Relaxed structures from a DFT study of C at the coincidence interface of Ru(0001) with bcc Ta(110)

They can include metastable forms and reference structures, such as a clean host or a free molecule. Learned potentials proposed many of the starting structures, and made any amorphous part.

A periodic cell (CRu84Ta40), relaxed in r2SCAN with the first 22 atoms held:
125
Lattice="-4.0563 7.0257 0 -6.7605 -7.0257 0 -0.5443 -0.341 24.4468" pbc="T T T"
Ta -5.84 -5.061 20.402
Ta -8.843 -3.606 20.443
Ta -6.482 -2.196 20.449
Ta -9.472 -0.865 20.43
Ta -4.063 -0.865 20.43
Ta -7.08 0.648 20.432
Ta -1.671 0.648 20.432
Ta -4.488 1.965 20.402
Ta -7.491 3.42 20.443
Ta -5.131 4.83 20.449
Ru -6.695 -4.581 22.696
Ru -5.197 -2.349 22.712
Ru -7.977 -2.241 22.729
Ru -2.569 -2.241 22.729
Ru -9.255 0.135 22.736
Ru -3.846 0.135 22.736
Ru -7.994 2.344 22.735
Ru -2.585 2.344 22.735
Ru -5.344 2.445 22.696
Ru -3.846 4.677 22.712
Ru -6.494 -0.021 22.759
Ru -1.085 -0.021 22.759
Ru -6.048 -5.853 0.425
Ru -7.433 -3.514 0.417
Ru -4.72 -3.536 0.411
Ru -8.766 -1.168 0.42
Ru -6.047 -1.201 0.422
Ru -3.359 -1.167 0.418
Ru -7.381 1.15 0.441
Ru -4.697 1.171 0.425
Ru -1.972 1.15 0.441
Ru -6.08 3.512 0.417
Ru -3.368 3.49 0.411
Ru -4.696 5.825 0.424
Ru -6.068 -4.306 2.53
Ru -7.415 -1.972 2.521
Ru -4.703 -1.98 2.521
Ru -2.007 -1.971 2.521
Ru -8.76 0.371 2.529
Ru -6.052 0.361 2.531
Ru -3.352 0.371 2.526
Ru -0.644 0.363 2.531
Ru -7.416 2.71 2.525
Ru -4.717 2.719 2.526
Ru -2.007 2.71 2.525
Ru -3.351 5.047 2.522
Ru -6.068 -5.884 4.66
Ru -7.42 -3.548 4.674
Ru -4.717 -3.545 4.668
Ru -8.77 -1.204 4.666
Ru -6.065 -1.204 4.667
Ru -3.366 -1.205 4.662
Ru -7.418 1.138 4.665
Ru -4.716 1.14 4.661
Ru -2.013 1.137 4.666
Ru -6.069 3.478 4.671
Ru -3.366 3.48 4.667
Ru -4.715 5.823 4.664
Ru -6.066 -4.342 6.817
Ru -7.411 -2.005 6.801
Ru -4.717 -1.998 6.811
Ru -2.01 -2 6.802
Ru -8.784 0.344 6.808
Ru -3.375 0.34 6.806
Ru -6.079 0.351 6.806
Ru -0.668 0.355 6.8
Ru -7.433 2.696 6.813
Ru -4.719 2.685 6.809
Ru -2.017 2.696 6.81
Ru -3.362 5.034 6.798
Ru -6.095 -5.911 8.932
Ru -7.415 -3.591 8.931
Ru -8.749 -1.244 8.892
Ru -6.067 -1.216 8.92
Ru -3.356 -1.236 8.896
Ru -7.449 1.133 8.907
Ru -4.741 1.107 8.913
Ru -2.049 1.132 8.895
Ru -6.071 3.442 8.905
Ru -3.388 3.482 8.898
Ru -4.72 5.814 8.903
Ru -4.745 -3.551 8.952
Ru -7.348 -2.078 11.028
Ru -8.8 0.26 10.986
Ru -3.419 0.29 11.042
Ru -0.805 0.325 11.017
Ru -7.433 2.733 11.031
Ru -2.083 2.717 11.021
Ru -5.984 4.943 11.034
Ru -3.336 5.112 11.042
Ru -4.686 -1.932 11.083
Ru -6.168 0.384 11.065
Ru -4.691 2.624 11.072
Ru -6.048 -4.456 11.167
Ta -7.692 -4.026 13.332
Ta -10.73 0.105 13.337
Ta -8.053 1.281 13.272
C -5.873 -4.932 13.436
Ta -4.934 -2.982 13.376
Ta -7.981 -1.363 13.37
Ta -2.533 -1.358 13.351
Ta -5.347 -0.125 13.387
Ta -3.073 1.39 13.361
Ta -5.948 2.85 13.357
Ta -3.658 4.199 13.363
Ta -5.875 -4.933 15.678
Ta -3.975 -0.76 15.734
Ta -9.392 -0.72 15.742
Ta -1.563 0.682 15.742
Ta -7.464 3.458 15.746
Ta -5.086 4.912 15.736
Ta -8.912 -3.524 15.793
Ta -6.443 -2.155 15.757
Ta -6.905 0.628 15.791
Ta -4.539 2.079 15.753
Ta -7.374 -4.284 18.064
Ta -4.958 -2.886 18.071
Ta -7.92 -1.485 18.086
Ta -2.509 -1.483 18.068
Ta -5.494 -0.078 18.083
Ta -10.916 -0.04 18.063
Ta -8.461 1.337 18.084
Ta -3.056 1.35 18.081
Ta -6.017 2.727 18.064
Ta -3.623 4.173 18.083

A periodic cell (CRu84Ta40), relaxed in r2SCAN with the first 22 atoms held:
125
Lattice="-4.0563 7.0257 0 -6.7605 -7.0257 0 -0.5443 -0.341 24.4468" pbc="T T T"
Ta -5.84 -5.061 20.402
Ta -8.843 -3.606 20.443
Ta -6.482 -2.196 20.449
Ta -9.472 -0.865 20.43
Ta -4.063 -0.865 20.43
Ta -7.08 0.648 20.432
Ta -1.671 0.648 20.432
Ta -4.488 1.965 20.402
Ta -7.491 3.42 20.443
Ta -5.131 4.83 20.449
Ru -6.695 -4.581 22.696
Ru -5.197 -2.349 22.712
Ru -7.977 -2.241 22.729
Ru -2.569 -2.241 22.729
Ru -9.255 0.135 22.736
Ru -3.846 0.135 22.736
Ru -7.994 2.344 22.735
Ru -2.585 2.344 22.735
Ru -5.344 2.445 22.696
Ru -3.846 4.677 22.712
Ru -6.494 -0.021 22.759
Ru -1.085 -0.021 22.759
Ru -6.038 -5.832 0.424
Ru -7.421 -3.491 0.42
Ru -4.709 -3.514 0.411
Ru -6.037 -1.178 0.424
Ru -8.756 -1.145 0.416
Ru -3.347 -1.145 0.418
Ru -7.369 1.174 0.439
Ru -4.687 1.195 0.424
Ru -1.96 1.173 0.441
Ru -6.069 3.535 0.42
Ru -3.357 3.512 0.411
Ru -4.685 5.847 0.422
Ru -6.048 -4.267 2.526
Ru -7.395 -1.931 2.522
Ru -4.684 -1.939 2.521
Ru -1.986 -1.931 2.521
Ru -8.74 0.41 2.525
Ru -6.033 0.402 2.528
Ru -3.333 0.41 2.525
Ru -0.623 0.402 2.53
Ru -7.397 2.749 2.527
Ru -1.989 2.75 2.523
Ru -4.696 2.76 2.524
Ru -3.331 5.087 2.521
Ru -6.037 -5.825 4.664
Ru -7.391 -3.486 4.667
Ru -4.687 -3.485 4.667
Ru -8.741 -1.143 4.665
Ru -6.035 -1.142 4.665
Ru -3.335 -1.143 4.667
Ru -7.391 1.2 4.664
Ru -4.686 1.201 4.664
Ru -1.983 1.199 4.662
Ru -6.04 3.537 4.667
Ru -3.336 3.54 4.667
Ru -4.683 5.882 4.665
Ru -6.029 -4.257 6.81
Ru -7.376 -1.92 6.801
Ru -4.679 -1.916 6.809
Ru -1.968 -1.926 6.798
Ru -8.735 0.426 6.806
Ru -6.048 0.438 6.805
Ru -3.331 0.423 6.799
Ru -0.633 0.436 6.8
Ru -7.389 2.774 6.821
Ru -4.68 2.771 6.809
Ru -1.98 2.773 6.81
Ru -3.321 5.115 6.807
Ru -6.035 -5.825 8.906
Ru -7.386 -3.481 8.922
Ru -4.683 -3.464 8.927
Ru -8.703 -1.137 8.894
Ru -6.033 -1.109 8.906
Ru -3.291 -1.142 8.884
Ru -7.42 1.237 8.937
Ru -4.69 1.209 8.9
Ru -2.005 1.225 8.909
Ru -6.038 3.544 8.942
Ru -3.325 3.578 8.901
Ru -4.666 5.913 8.885
Ru -6.042 -4.316 11.025
Ru -10.046 -1.845 11.038
Ru -4.657 -1.819 10.984
Ru -3.383 0.366 11.04
Ru -6.085 0.53 11.023
Ru -0.678 0.525 11.036
Ru -4.645 2.736 11.014
Ru -5.904 5.109 11.011
Ru -7.254 -1.969 11.07
Ru -8.785 0.376 11.075
Ru -2.02 2.819 11.079
Ru -7.432 2.884 11.188
Ta -5.378 -2.877 13.289
Ta -2.719 -1.685 13.337
Ta -10.925 -0.242 13.348
Ta -3.578 4.026 13.349
Ta -7.492 -4.431 13.361
Ta -8.107 -1.475 13.378
Ta -5.487 -0.226 13.367
Ta -3.002 1.214 13.37
Ta -8.479 1.375 13.382
Ta -5.735 2.447 13.35
C -7.561 3.337 13.431
Ta -5.977 -5.044 15.744
Ta -4.065 -0.874 15.742
Ta -9.484 -0.832 15.733
Ta -1.595 0.509 15.743
Ta -7.563 3.342 15.676
Ta -5.119 4.741 15.74
Ta -8.904 -3.667 15.752
Ta -6.543 -2.228 15.793
Ta -7.002 0.549 15.761
Ta -4.528 1.935 15.799
Ta -7.4 -4.342 18.064
Ta -4.996 -2.93 18.081
Ta -2.55 -1.572 18.067
Ta -7.973 -1.534 18.086
Ta -10.953 -0.128 18.068
Ta -5.542 -0.127 18.086
Ta -8.498 1.293 18.07
Ta -3.076 1.259 18.086
Ta -6.048 2.671 18.068
Ta -3.645 4.085 18.081

A periodic cell (CRu84Ta40), relaxed in r2SCAN with the first 22 atoms held:
125
Lattice="-4.0563 7.0257 0 -6.7605 -7.0257 0 -0.5443 -0.341 24.4468" pbc="T T T"
Ta -5.84 -5.061 20.402
Ta -8.843 -3.606 20.443
Ta -6.482 -2.196 20.449
Ta -9.472 -0.865 20.43
Ta -4.063 -0.865 20.43
Ta -7.08 0.648 20.432
Ta -1.671 0.648 20.432
Ta -4.488 1.965 20.402
Ta -7.491 3.42 20.443
Ta -5.131 4.83 20.449
Ru -6.695 -4.581 22.696
Ru -5.197 -2.349 22.712
Ru -7.977 -2.241 22.729
Ru -2.569 -2.241 22.729
Ru -9.255 0.135 22.736
Ru -3.846 0.135 22.736
Ru -7.994 2.344 22.735
Ru -2.585 2.344 22.735
Ru -5.344 2.445 22.696
Ru -3.846 4.677 22.712
Ru -6.494 -0.021 22.759
Ru -1.085 -0.021 22.759
Ru -6.037 -5.842 0.425
Ru -7.421 -3.5 0.419
Ru -4.708 -3.523 0.412
Ru -8.754 -1.154 0.417
Ru -6.035 -1.188 0.423
Ru -3.346 -1.155 0.417
Ru -7.369 1.163 0.44
Ru -4.686 1.185 0.426
Ru -1.96 1.163 0.441
Ru -6.068 3.526 0.419
Ru -3.356 3.502 0.412
Ru -4.683 5.837 0.423
Ru -6.046 -4.283 2.525
Ru -4.681 -1.955 2.522
Ru -7.393 -1.947 2.523
Ru -1.986 -1.948 2.523
Ru -8.739 0.394 2.527
Ru -6.031 0.385 2.529
Ru -3.331 0.392 2.526
Ru -0.622 0.384 2.53
Ru -7.395 2.733 2.525
Ru -4.694 2.742 2.529
Ru -1.987 2.733 2.525
Ru -3.329 5.069 2.52
Ru -6.035 -5.851 4.659
Ru -7.388 -3.512 4.665
Ru -4.685 -3.51 4.672
Ru -8.74 -1.17 4.666
Ru -6.031 -1.168 4.667
Ru -3.332 -1.171 4.668
Ru -7.388 1.173 4.665
Ru -4.682 1.174 4.665
Ru -1.979 1.171 4.666
Ru -6.037 3.514 4.669
Ru -3.333 3.514 4.669
Ru -4.681 5.856 4.665
Ru -6.026 -4.292 6.807
Ru -7.371 -1.955 6.802
Ru -1.96 -1.956 6.809
Ru -4.672 -1.945 6.814
Ru -8.735 0.388 6.802
Ru -6.038 0.399 6.801
Ru -3.329 0.383 6.804
Ru -0.626 0.395 6.801
Ru -7.382 2.743 6.815
Ru -4.68 2.736 6.813
Ru -1.974 2.739 6.808
Ru -3.322 5.082 6.808
Ru -6.032 -5.862 8.904
Ru -7.375 -3.517 8.908
Ru -4.678 -3.493 8.912
Ru -8.692 -1.179 8.899
Ru -6.028 -1.153 8.912
Ru -3.28 -1.191 8.918
Ru -7.409 1.192 8.912
Ru -4.686 1.167 8.906
Ru -1.994 1.174 8.898
Ru -6.026 3.508 8.946
Ru -3.33 3.526 8.909
Ru -4.671 5.87 8.923
Ru -5.992 -4.343 11.036
Ru -10.014 -1.898 10.994
Ru -4.641 -1.885 11.035
Ru -3.361 0.345 11.023
Ru -6.092 0.48 11.015
Ru -0.657 0.508 11.029
Ru -4.622 2.656 11.049
Ru -2.003 2.753 11.034
Ru -7.25 -2.022 11.086
Ru -8.778 0.337 11.071
Ru -7.437 2.776 11.087
Ru -5.889 5.02 11.112
Ta -7.4 -4.39 13.338
Ta -2.984 -1.368 13.343
Ta -10.936 -0.315 13.335
Ta -6.027 2.818 13.327
Ta -3.346 3.925 13.281
Ta -5.135 -2.964 13.354
Ta -8.015 -1.414 13.388
Ta -5.572 -0.113 13.384
Ta -3.071 1.286 13.38
Ta -8.493 1.358 13.358
C -5.198 4.813 13.462
Ta -5.942 -5.03 15.722
Ta -9.448 -0.824 15.742
Ta -7.029 0.615 15.743
Ta -1.613 0.565 15.746
Ta -4.582 2.023 15.75
Ta -7.591 3.415 15.734
Ta -5.148 4.803 15.691
Ta -8.86 -3.657 15.763
Ta -6.508 -2.206 15.772
Ta -4.114 -0.781 15.798
Ta -7.389 -4.341 18.06
Ta -4.995 -2.897 18.084
Ta -7.962 -1.536 18.083
Ta -2.555 -1.522 18.088
Ta -10.949 -0.119 18.065
Ta -5.555 -0.085 18.087
Ta -8.498 1.303 18.067
Ta -3.087 1.3 18.082
Ta -6.053 2.717 18.053
Ta -3.64 4.11 18.081

A periodic cell (CRu84Ta40), relaxed in r2SCAN with the first 22 atoms held:
125
Lattice="-4.0563 7.0257 0 -6.7605 -7.0257 0 -0.5443 -0.341 24.4468" pbc="T T T"
Ta -5.84 -5.061 20.402
Ta -8.843 -3.606 20.443
Ta -6.482 -2.196 20.449
Ta -9.472 -0.865 20.43
Ta -4.063 -0.865 20.43
Ta -7.08 0.648 20.432
Ta -1.671 0.648 20.432
Ta -4.488 1.965 20.402
Ta -7.491 3.42 20.443
Ta -5.131 4.83 20.449
Ru -6.695 -4.581 22.696
Ru -5.197 -2.349 22.712
Ru -7.977 -2.241 22.729
Ru -2.569 -2.241 22.729
Ru -9.255 0.135 22.736
Ru -3.846 0.135 22.736
Ru -7.994 2.344 22.735
Ru -2.585 2.344 22.735
Ru -5.344 2.445 22.696
Ru -3.846 4.677 22.712
Ru -6.494 -0.021 22.759
Ru -1.085 -0.021 22.759
Ru -6.041 -5.836 0.417
Ru -7.424 -3.495 0.418
Ru -4.712 -3.519 0.41
Ru -6.04 -1.184 0.42
Ru -8.758 -1.149 0.415
Ru -3.349 -1.149 0.414
Ru -7.373 1.168 0.44
Ru -4.689 1.19 0.422
Ru -1.964 1.168 0.44
Ru -6.072 3.531 0.417
Ru -3.36 3.507 0.409
Ru -4.687 5.842 0.422
Ru -6.053 -4.275 2.529
Ru -7.4 -1.939 2.52
Ru -4.689 -1.947 2.517
Ru -1.992 -1.939 2.519
Ru -8.746 0.402 2.526
Ru -6.037 0.393 2.526
Ru -3.337 0.401 2.523
Ru -0.629 0.393 2.532
Ru -7.401 2.741 2.522
Ru -1.994 2.741 2.521
Ru -4.702 2.75 2.523
Ru -3.336 5.078 2.517
Ru -6.045 -5.838 4.647
Ru -7.398 -3.497 4.668
Ru -4.694 -3.496 4.665
Ru -8.746 -1.157 4.663
Ru -6.042 -1.156 4.659
Ru -3.341 -1.158 4.661
Ru -7.395 1.184 4.667
Ru -4.694 1.185 4.661
Ru -1.993 1.184 4.663
Ru -6.045 3.527 4.664
Ru -3.345 3.526 4.661
Ru -4.692 5.866 4.665
Ru -6.037 -4.271 6.801
Ru -7.383 -1.937 6.805
Ru -4.684 -1.928 6.805
Ru -1.976 -1.943 6.803
Ru -8.744 0.4 6.793
Ru -6.052 0.414 6.805
Ru -3.341 0.402 6.805
Ru -0.648 0.413 6.791
Ru -4.688 2.747 6.808
Ru -7.393 2.753 6.796
Ru -1.99 2.76 6.787
Ru -3.333 5.094 6.788
Ru -6.05 -5.84 8.865
Ru -7.397 -3.498 8.919
Ru -4.673 -3.465 8.899
Ru -8.715 -1.171 8.907
Ru -3.303 -1.166 8.896
Ru -6.036 -1.142 8.908
Ru -7.428 1.204 8.927
Ru -4.701 1.178 8.915
Ru -2.026 1.215 8.907
Ru -6.037 3.523 8.918
Ru -3.344 3.546 8.898
Ru -4.678 5.88 8.907
Ru -6.016 -4.238 10.997
Ru -3.385 0.348 11.047
Ru -8.756 0.356 11.016
Ru -0.743 0.42 10.977
Ru -3.297 5.113 11.036
Ru -7.274 -1.993 11.088
Ru -4.651 -1.875 11.052
Ru -6.118 0.495 11.051
Ru -4.658 2.689 11.055
Ru -7.411 2.8 11.085
Ru -2.041 2.807 11.069
Ru -5.904 5.037 11.085
C -6.153 -5.793 12.191
Ta -7.415 -4.374 13.375
Ta -5.029 -2.974 13.373
Ta -8.068 -1.507 13.397
Ta -2.709 -1.523 13.377
Ta -10.962 -0.325 13.432
Ta -5.502 -0.186 13.38
Ta -8.435 1.301 13.443
Ta -3.062 1.279 13.369
Ta -6.046 2.692 13.359
Ta -3.629 3.983 13.358
Ta -4.059 -0.825 15.74
Ta -4.581 1.995 15.732
Ta -7.543 3.382 15.738
Ta -5.136 4.79 15.745
Ta -5.934 -5.026 15.783
Ta -8.897 -3.651 15.75
Ta -6.489 -2.234 15.756
Ta -9.454 -0.823 15.756
Ta -6.987 0.563 15.768
Ta -1.595 0.563 15.752
Ta -7.396 -4.34 18.064
Ta -4.99 -2.912 18.08
Ta -7.95 -1.537 18.081
Ta -2.547 -1.535 18.075
Ta -10.945 -0.114 18.078
Ta -5.534 -0.106 18.077
Ta -8.487 1.293 18.086
Ta -3.083 1.291 18.075
Ta -6.04 2.695 18.055
Ta -3.635 4.107 18.077

A periodic cell (CRu84Ta40), relaxed in r2SCAN with the first 22 atoms held:
125
Lattice="-4.0563 7.0257 0 -6.7605 -7.0257 0 -0.5443 -0.341 24.4468" pbc="T T T"
Ta -5.84 -5.061 20.402
Ta -8.843 -3.606 20.443
Ta -6.482 -2.196 20.449
Ta -9.472 -0.865 20.43
Ta -4.063 -0.865 20.43
Ta -7.08 0.648 20.432
Ta -1.671 0.648 20.432
Ta -4.488 1.965 20.402
Ta -7.491 3.42 20.443
Ta -5.131 4.83 20.449
Ru -6.695 -4.581 22.696
Ru -5.197 -2.349 22.712
Ru -7.977 -2.241 22.729
Ru -2.569 -2.241 22.729
Ru -9.255 0.135 22.736
Ru -3.846 0.135 22.736
Ru -7.994 2.344 22.735
Ru -2.585 2.344 22.735
Ru -5.344 2.445 22.696
Ru -3.846 4.677 22.712
Ru -6.494 -0.021 22.759
Ru -1.085 -0.021 22.759
Ru -6.05 -5.851 0.424
Ru -7.435 -3.511 0.414
Ru -4.722 -3.533 0.408
Ru -8.769 -1.165 0.417
Ru -6.049 -1.198 0.42
Ru -3.36 -1.164 0.416
Ru -7.382 1.153 0.439
Ru -4.698 1.175 0.422
Ru -1.973 1.153 0.439
Ru -6.082 3.515 0.417
Ru -3.369 3.493 0.41
Ru -4.697 5.828 0.416
Ru -6.073 -4.301 2.523
Ru -7.419 -1.967 2.517
Ru -4.706 -1.974 2.516
Ru -2.01 -1.966 2.522
Ru -8.763 0.376 2.523
Ru -6.055 0.366 2.526
Ru -3.356 0.376 2.521
Ru -0.646 0.367 2.531
Ru -7.42 2.715 2.52
Ru -4.72 2.724 2.523
Ru -2.01 2.716 2.522
Ru -3.354 5.051 2.521
Ru -6.071 -5.875 4.66
Ru -7.423 -3.54 4.665
Ru -4.724 -3.537 4.659
Ru -8.774 -1.197 4.663
Ru -6.071 -1.198 4.664
Ru -3.372 -1.197 4.66
Ru -7.424 1.145 4.659
Ru -4.722 1.147 4.651
Ru -2.015 1.146 4.661
Ru -6.075 3.484 4.667
Ru -3.367 3.486 4.667
Ru -4.718 5.829 4.652
Ru -6.075 -4.331 6.817
Ru -7.42 -1.993 6.801
Ru -4.726 -1.984 6.804
Ru -2.021 -1.993 6.788
Ru -8.787 0.358 6.787
Ru -6.087 0.362 6.802
Ru -3.378 0.356 6.784
Ru -0.677 0.37 6.796
Ru -7.44 2.702 6.807
Ru -4.718 2.693 6.785
Ru -2.023 2.7 6.812
Ru -3.365 5.042 6.791
Ru -6.107 -5.908 8.936
Ru -7.43 -3.571 8.913
Ru -4.744 -3.536 8.918
Ru -8.751 -1.209 8.886
Ru -6.08 -1.202 8.916
Ru -3.367 -1.209 8.88
Ru -7.463 1.144 8.905
Ru -4.748 1.122 8.903
Ru -2.057 1.143 8.918
Ru -6.08 3.429 8.887
Ru -3.386 3.483 8.911
Ru -4.73 5.824 8.864
Ru -6.105 4.935 10.942
Ru -7.348 -2.062 11.035
Ru -8.816 0.322 11.037
Ru -3.454 0.319 11.049
Ru -0.752 0.405 11.045
Ru -7.486 2.719 11.04
Ru -3.301 5.049 10.978
Ru -6.059 -4.407 11.112
Ru -4.686 -1.896 11.075
Ru -6.186 0.398 11.086
Ru -4.682 2.612 11.076
Ru -2.082 2.737 11.079
C -4.775 5.701 12.169
Ta -5.98 2.797 13.342
Ta -7.386 -4.168 13.36
Ta -4.916 -2.903 13.364
Ta -7.943 -1.36 13.368
Ta -2.533 -1.356 13.398
Ta -5.359 -0.08 13.398
Ta -8.293 1.409 13.36
Ta -2.998 1.422 13.366
Ta -3.605 4.187 13.411
Ta -10.708 0.11 13.492
Ta -5.867 -4.936 15.748
Ta -8.846 -3.559 15.745
Ta -6.423 -2.149 15.735
Ta -4.527 2.079 15.743
Ta -7.481 3.462 15.73
Ta -9.381 -0.75 15.768
Ta -3.993 -0.744 15.753
Ta -6.923 0.646 15.761
Ta -1.54 0.657 15.768
Ta -5.076 4.883 15.793
Ta -7.37 -4.288 18.06
Ta -4.961 -2.88 18.068
Ta -7.916 -1.492 18.081
Ta -2.513 -1.493 18.083
Ta -10.911 -0.058 18.083
Ta -5.5 -0.07 18.074
Ta -8.457 1.335 18.083
Ta -3.053 1.336 18.083
Ta -6.015 2.729 18.06
Ta -3.607 4.155 18.085

A periodic cell (CRu84Ta40), relaxed in r2SCAN with the first 22 atoms held:
125
Lattice="-4.0563 7.0257 0 -6.7605 -7.0257 0 -0.5443 -0.341 24.4468" pbc="T T T"
Ta -5.84 -5.061 20.402
Ta -8.843 -3.606 20.443
Ta -6.482 -2.196 20.449
Ta -9.472 -0.865 20.43
Ta -4.063 -0.865 20.43
Ta -7.08 0.648 20.432
Ta -1.671 0.648 20.432
Ta -4.488 1.965 20.402
Ta -7.491 3.42 20.443
Ta -5.131 4.83 20.449
Ru -6.695 -4.581 22.696
Ru -5.197 -2.349 22.712
Ru -7.977 -2.241 22.729
Ru -2.569 -2.241 22.729
Ru -9.255 0.135 22.736
Ru -3.846 0.135 22.736
Ru -7.994 2.344 22.735
Ru -2.585 2.344 22.735
Ru -5.344 2.445 22.696
Ru -3.846 4.677 22.712
Ru -6.494 -0.021 22.759
Ru -1.085 -0.021 22.759
Ru -6.026 -5.845 0.423
Ru -7.41 -3.504 0.416
Ru -4.697 -3.527 0.409
Ru -8.743 -1.157 0.415
Ru -6.023 -1.192 0.42
Ru -3.335 -1.158 0.413
Ru -7.356 1.159 0.433
Ru -4.675 1.181 0.423
Ru -1.948 1.16 0.437
Ru -6.057 3.522 0.418
Ru -3.344 3.499 0.409
Ru -4.671 5.834 0.419
Ru -6.026 -4.29 2.52
Ru -7.373 -1.956 2.519
Ru -4.66 -1.963 2.516
Ru -1.963 -1.954 2.516
Ru -8.717 0.387 2.526
Ru -6.01 0.377 2.527
Ru -3.309 0.386 2.521
Ru -0.601 0.378 2.524
Ru -7.374 2.725 2.525
Ru -4.672 2.737 2.522
Ru -1.966 2.725 2.521
Ru -3.309 5.064 2.516
Ru -7.355 1.162 4.65
Ru -6.005 -5.862 4.661
Ru -7.359 -3.524 4.659
Ru -4.655 -3.521 4.666
Ru -8.711 -1.181 4.66
Ru -5.998 -1.182 4.66
Ru -3.298 -1.181 4.653
Ru -4.648 1.165 4.655
Ru -1.945 1.162 4.662
Ru -6.004 3.507 4.665
Ru -3.299 3.508 4.666
Ru -4.65 5.848 4.662
Ru -5.989 -4.308 6.797
Ru -7.341 -1.975 6.785
Ru -4.624 -1.967 6.797
Ru -8.7 0.37 6.791
Ru -5.988 0.382 6.782
Ru -3.279 0.37 6.792
Ru -0.58 0.388 6.805
Ru -7.342 2.732 6.799
Ru -4.637 2.734 6.786
Ru -1.934 2.727 6.813
Ru -5.978 5.058 6.803
Ru -3.278 5.072 6.811
Ru -5.965 -5.877 8.93
Ru -7.333 -3.533 8.917
Ru -4.635 -3.516 8.912
Ru -8.648 -1.194 8.911
Ru -5.977 -1.22 8.869
Ru -3.243 -1.2 8.89
Ru -7.359 1.169 8.856
Ru -4.595 1.178 8.86
Ru -1.943 1.162 8.906
Ru -5.988 3.496 8.938
Ru -3.285 3.523 8.908
Ru -4.627 5.855 8.917
Ru -5.924 0.356 10.836
Ru -7.363 -6.552 11.014
Ru -9.992 -1.906 11.049
Ru -4.576 2.684 11.042
Ru -5.957 -4.362 11.07
Ru -7.21 -2.056 11.12
Ru -4.582 -1.906 11.06
Ru -8.701 0.323 11.075
Ru -3.31 0.332 11.05
Ru -1.985 2.743 11.067
Ru -7.361 2.758 11.067
Ru -5.86 5 11.117
C -7.122 1.047 12.216
Ta -7.483 -4.325 13.35
Ta -5.119 -2.896 13.366
Ta -8.123 -1.462 13.389
Ta -2.714 -1.483 13.389
Ta -10.981 -0.212 13.367
Ta -5.556 -0.142 13.364
Ta -3.133 1.321 13.37
Ta -6.107 2.733 13.382
Ta -3.675 4.061 13.353
Ta -8.671 1.397 13.564
Ta -8.94 -3.625 15.73
Ta -9.514 -0.799 15.744
Ta -4.095 -0.807 15.748
Ta -1.656 0.576 15.735
Ta -4.627 2.012 15.734
Ta -7.597 3.407 15.741
Ta -5.175 4.805 15.743
Ta -6.033 -4.98 15.799
Ta -6.547 -2.183 15.763
Ta -7.061 0.599 15.816
Ta -7.431 -4.325 18.07
Ta -5.017 -2.899 18.084
Ta -7.982 -1.521 18.081
Ta -2.57 -1.529 18.073
Ta -10.975 -0.105 18.076
Ta -5.559 -0.096 18.088
Ta -8.521 1.306 18.096
Ta -3.11 1.297 18.069
Ta -6.067 2.703 18.06
Ta -3.661 4.119 18.071
